Relaxed crystal structures

ErPtAs (P63/mmc), relaxed in r2SCAN:
{"group": "P6_3/mmc", "cell": {"a": 4.249, "c": 15.043}, "sites": [["Er", "2a", 0, 0, 0], ["Er", "2b", 0, 0, 0.25], ["Pt", "4f", "1/3", "2/3", 0.137], ["As", "4f", "1/3", "2/3", 0.6153]]}

YCuAs2 (P4/nmm), relaxed in r2SCAN:
{"group": "P4/nmm", "origin": 2, "cell": {"a": 3.884, "c": 9.926}, "sites": [["Y", "2c", 0.25, 0.25, 0.2643], ["Cu", "2a", 0.75, 0.25, 0], ["As", "2b", 0.75, 0.25, 0.5], ["As", "2c", 0.25, 0.25, 0.8428]]}

NdAgAs2 (P4/nmm), relaxed in r2SCAN:
{"group": "P4/nmm", "origin": 2, "cell": {"a": 4.034, "c": 10.681}, "sites": [["Nd", "2c", 0.25, 0.25, 0.2727], ["Ag", "2a", 0.75, 0.25, 0], ["As", "2b", 0.75, 0.25, 0.5], ["As", "2c", 0.25, 0.25, 0.824]]}

CeAgAs2 (P4/nmm), relaxed in r2SCAN:
{"group": "P4/nmm", "origin": 2, "cell": {"a": 4.068, "c": 10.347}, "sites": [["Ce", "2c", 0.25, 0.25, 0.277], ["Ag", "2a", 0.75, 0.25, 0], ["As", "2b", 0.75, 0.25, 0.5], ["As", "2c", 0.25, 0.25, 0.8182]]}

TbCuAs2 (P4/nmm), relaxed in r2SCAN:
{"group": "P4/nmm", "origin": 2, "cell": {"a": 3.888, "c": 9.911}, "sites": [["Tb", "2c", 0.25, 0.25, 0.2638], ["Cu", "2a", 0.75, 0.25, 0], ["As", "2b", 0.75, 0.25, 0.5], ["As", "2c", 0.25, 0.25, 0.8432]]}

HfCuSiAs (P4/nmm), relaxed in r2SCAN:
{"group": "P4/nmm", "origin": 2, "cell": {"a": 3.622, "c": 9.674}, "sites": [["Hf", "2c", 0.25, 0.25, 0.2813], ["Cu", "2a", 0.75, 0.25, 0], ["Si", "2b", 0.75, 0.25, 0.5], ["As", "2c", 0.25, 0.25, 0.821]]}

SmNiAs (P-6m2), relaxed in r2SCAN:
{"group": "P-6m2", "cell": {"a": 4.056, "c": 4.007}, "sites": [["Sm", "1a", 0, 0, 0], ["Ni", "1d", "1/3", "2/3", 0.5], ["As", "1f", "2/3", "1/3", 0.5]]}

TbNiAs (P-6m2), relaxed in r2SCAN:
{"group": "P-6m2", "cell": {"a": 4.017, "c": 3.923}, "sites": [["Tb", "1a", 0, 0, 0], ["Ni", "1d", "1/3", "2/3", 0.5], ["As", "1f", "2/3", "1/3", 0.5]]}
